Relaxed point defects in Ag20Ge10S20O (P-1)

Each is one defect in a periodic cell, named by the atoms that it adds and removes. Nearby atoms may have rearranged, and its site needn't be the most stable one. Unless it was free, the lattice is the bulk crystal's, which may come from another functional.

One interstitial H atom (Ag40Ge20HO2S40, charge +1), relaxed in HSE06:
103
Lattice="6.2302 -0.8813 7.3571 7.896 0.8395 -7.3723 -2.21 21.2815 0.0953" pbc="T T T"
Ge 7.937 1.892 -6.737
Ag 5.878 8.788 -6.095
S 6.776 6.433 -5.93
S 7.619 10.689 -5.811
Ag 7.171 13.116 -5.793
S 9.274 1.56 -4.982
S 5.168 14.438 -5.019
S 6.172 18.627 -4.99
Ag 4.664 12.216 -4.124
Ag 9.321 14.183 -3.83
Ag 6.202 1.322 -3.652
Ag 9.675 3.71 -3.651
Ag 5.591 16.631 -3.69
Ag 7.14 5.498 -3.603
Ag 3.045 18.389 -3.63
Ag 6.53 20.799 -3.627
Ag 3.4 7.923 -3.431
Ag 8.075 9.885 -3.326
S 1.591 12.202 -2.508
S 8.699 12.194 -2.544
S 2.547 16.312 -2.419
S 9.616 16.318 -2.433
S 6.557 3.504 -2.299
S 7.543 7.715 -2.298
S 3.454 20.555 -2.311
S 5.144 11.53 -1.614
Ag 0.606 17.648 -1.577
Ag 7.669 17.628 -1.58
Ag 5.56 9.084 -1.533
Ag 3.784 0.57 -1.383
Ag 10.846 0.556 -1.418
S 5.958 15.686 -1.375
S 2.953 2.889 -1.337
S 10.019 2.868 -1.323
S -0.19 19.947 -1.287
S 6.88 19.928 -1.287
S 3.868 7.111 -1.094
S 10.921 7.07 -1.12
Ag 6.904 13.337 -1.124
Ag 4.743 4.719 -1.017
Ag 11.806 4.704 -1.043
Ge 3.13 12.132 -0.958
Ge 10.135 12.001 -0.865
Ge 3.899 16.107 -0.651
Ge 0.867 3.083 -0.593
Ge 7.934 3.105 -0.585
Ge 10.943 16.076 -0.648
Ge 4.793 20.231 -0.557
Ge 1.714 7.197 -0.473
Ge 8.784 7.279 -0.478
H 3.605 10.054 -0.029
O 2.724 10.474 -0.016
O 9.453 10.776 0.218
Ge 10.167 14.016 0.518
Ge 7.11 1.056 0.626
Ge 3.122 14.059 0.57
Ge 0.942 5.15 0.728
Ge 8.011 5.201 0.705
Ge 3.973 18.187 0.659
Ge 11.029 18.156 0.652
Ge 8.816 9.286 0.932
Ge 1.709 9.145 1.015
Ag 7.165 16.538 1.148
Ag 0.098 16.558 1.146
Ag 5.064 7.93 1.216
S 0.983 14.195 1.201
S 8.033 14.177 1.197
S 5.021 1.334 1.363
S 12.087 1.32 1.366
S 5.937 5.565 1.438
S 1.885 18.403 1.39
S 8.948 18.383 1.403
Ag 8.119 20.7 1.44
Ag 1.05 20.713 1.473
S 6.765 9.754 1.647
Ag 6.41 12.187 1.58
Ag 4.22 3.62 1.692
Ag 11.272 3.609 1.668
S 4.375 13.528 2.335
S 8.441 0.692 2.379
S 5.328 17.753 2.379
S 2.275 4.942 2.509
S 9.33 4.936 2.496
S 3.198 9.039 2.626
S 10.254 8.996 2.602
Ag 3.801 11.402 3.423
Ag 8.533 13.287 3.525
Ag 5.362 0.462 3.705
Ag 8.841 2.849 3.685
Ag 4.737 15.741 3.665
Ag 2.216 17.538 3.713
Ag 5.677 19.932 3.729
Ag 6.337 4.632 3.757
Ag 2.544 7.064 3.925
Ag 7.24 8.967 4.052
S 2.621 19.695 5.049
S 5.723 2.64 5.061
S 6.689 6.828 5.115
S 4.275 10.616 5.826
Ag 4.676 8.191 5.895
S 5.117 14.834 5.999
Ag 5.986 12.475 6.209
Ge 3.953 19.354 6.807

One interstitial H atom (Ag40Ge20HO2S40, charge -1), relaxed in HSE06:
103
Lattice="6.2302 -0.8813 7.3571 7.896 0.8395 -7.3723 -2.21 21.2815 0.0953" pbc="T T T"
Ge 7.989 1.893 -6.699
Ag 5.885 8.773 -6.146
S 6.785 6.404 -5.905
Ag 7.278 13.041 -5.847
S 7.617 10.605 -5.724
S 5.222 14.335 -5.041
S 6.123 18.456 -4.932
S 9.204 1.712 -4.788
Ag 4.654 12.196 -3.994
Ag 9.354 14.177 -3.853
Ag 6.513 1.304 -3.668
Ag 6.586 20.695 -3.697
Ag 7.114 5.499 -3.583
Ag 5.491 16.499 -3.636
Ag 3.1 18.46 -3.593
Ag 9.719 3.875 -3.51
Ag 3.38 7.892 -3.443
Ag 8.065 9.866 -3.268
S 1.648 12.234 -2.537
S 8.717 12.207 -2.549
S 2.614 16.3 -2.474
S 9.672 16.302 -2.454
S 6.546 3.497 -2.287
S 7.542 7.683 -2.253
S 3.477 20.628 -2.324
Ag 10.919 0.577 -1.758
Ag 0.733 17.71 -1.676
S 5.131 11.478 -1.553
Ag 7.699 17.598 -1.631
S -0.069 19.99 -1.604
Ag 5.535 9.051 -1.486
S 2.922 2.765 -1.371
S 9.994 2.809 -1.256
S 5.97 15.659 -1.31
S 6.909 19.901 -1.278
Ag 4.578 4.674 -1.203
Ag 11.741 4.723 -1.16
Ag 6.876 13.303 -1.175
S 3.868 7.061 -1.099
S 10.925 7.072 -1.113
Ag 3.848 0.385 -0.914
Ge 10.155 11.91 -0.883
Ge 3.08 11.965 -0.863
Ge 0.882 3.084 -0.564
Ge 7.889 3.051 -0.56
Ge 3.874 16.042 -0.637
Ge 10.956 16 -0.638
Ge 4.784 20.173 -0.593
Ge 1.725 7.243 -0.436
Ge 8.781 7.203 -0.447
O 9.545 10.42 -0.138
O 2.411 10.523 -0.083
Ge -1.732 20.075 -0.121
Ge 10.197 13.912 0.519
Ge 3.111 13.976 0.545
Ge 7.089 0.987 0.627
Ge 8.023 5.134 0.731
Ge 0.959 5.176 0.73
Ge 3.951 18.133 0.653
Ge 11.03 18.08 0.658
Ge 8.825 9.21 0.94
Ge 1.759 9.249 0.958
Ag 0.074 16.612 1.003
Ag 8.092 20.753 1.039
Ag 7.261 16.554 1.106
H -0.783 19.77 1.127
Ag 5.06 7.927 1.234
S 0.98 14.201 1.195
S 8.064 14.153 1.175
S 4.961 1.32 1.306
S 12.114 1.248 1.363
S 8.966 18.407 1.412
S 5.971 5.575 1.472
S 1.893 18.341 1.472
Ag 11.308 3.554 1.572
Ag 4.262 3.658 1.588
S 6.797 9.77 1.623
Ag 6.376 12.197 1.552
Ag 1.023 20.623 1.953
S 8.447 0.56 2.321
S 4.38 13.565 2.344
S 5.368 17.738 2.317
S 9.362 4.852 2.507
S 2.335 4.989 2.494
S 10.266 8.984 2.607
S 3.224 9.059 2.606
Ag 3.843 11.397 3.357
Ag 8.52 13.284 3.486
Ag 8.84 2.705 3.622
Ag 5.097 19.986 3.649
Ag 5.16 0.566 3.727
Ag 4.723 15.807 3.687
Ag 6.369 4.634 3.769
Ag 2.247 17.683 3.935
Ag 2.561 7.128 3.953
Ag 7.257 9.009 4.074
S 5.725 2.676 5.09
S 6.724 6.836 5.11
S 2.836 19.764 5.142
S 4.319 10.645 5.787
Ag 4.745 8.224 5.878
S 5.161 14.867 6.003
Ag 6.039 12.501 6.168
